Ba3SrIr2O9 (P-3m1)

Ba3SrIr2O9 was modelled from Ba4Ir2O9 (P-3m1; itself a constructed crystal) by replacing 25% of the Ba by Sr in an ordered pattern.

The geometry is from r2SCAN (VASP, 520 eV cutoff) under symmetry constraints. Values from PBEsol (VASP) and the machine-learned potential MACE-MPA-0 follow a separate relaxation.

Computing times, on virtual CPUs of a shared AMD EPYC server
Method | k-points | One run
r2SCAN (VASP) | 7×7×4 | 2.2 min on 16 CPUs
PBEsol (VASP) | 7×7×4 | 3.6 min on 8 CPUs
HSE06 (VASP) | 4×4×2 | 27 min on 16 CPUs
MACE-MPA-0 | n/a | under 1 s on 1 CPU
One run is the wall time to compute the 15-atom cell from scratch, at fixed geometry with those k-points, plus any analysis of its bands, orbitals and charges, which differs between methods.

A machine-learned potential finds that this structure, once disturbed, distorts and gains at least 9 meV per atom. The density of states is a broadened average over interpolated bands, and can be 20% or more from the value at the Fermi level itself. The spins were started parallel, and another order may lie lower.

The crystal is trigonal (P-3m1). Its primitive cell in fractional coordinates:
a, b, c = 5.806, 5.806, 8.113 Å; α, β, γ = 90°, 90°, 120°
O 0.5 0 0
O 0 0.5 0
O 0.5 0.5 0
O 0.1752 0.8248 0.7248
O 0.8248 0.1752 0.2752
O 0.1752 0.3505 0.7248
O 0.8248 0.6495 0.2752
O 0.6495 0.8248 0.7248
O 0.3505 0.1752 0.2752
Sr 0 0 0
Ba 0 0 0.5
Ba 0.3333 0.6667 0.2699
Ba 0.6667 0.3333 0.7301
Ir 0.3333 0.6667 0.8556
Ir 0.6667 0.3333 0.1444

At 0 K, MACE-MPA-0 finds it unstable, with imaginary vibration at the zone centre (down to 150i cm⁻¹).

Formation energy (eV/atom): r2SCAN gives −2.080, PBEsol gives −1.952, MACE-MPA-0 gives −1.973
Spin moment per atom (μB): r2SCAN gives 0.27, PBEsol gives 0.26
Volume per atom (Å³): r2SCAN gives 15.79, PBEsol gives 15.44, MACE-MPA-0 gives 16.62
Bulk modulus (GPa): MACE-MPA-0 gives 79
Density of states within 0.4 eV of E_F (states/eV per atom): r2SCAN gives 0.27, PBEsol gives 0.48

It has no band gap in r2SCAN, and the states at the Fermi level are mainly Ir d and O p.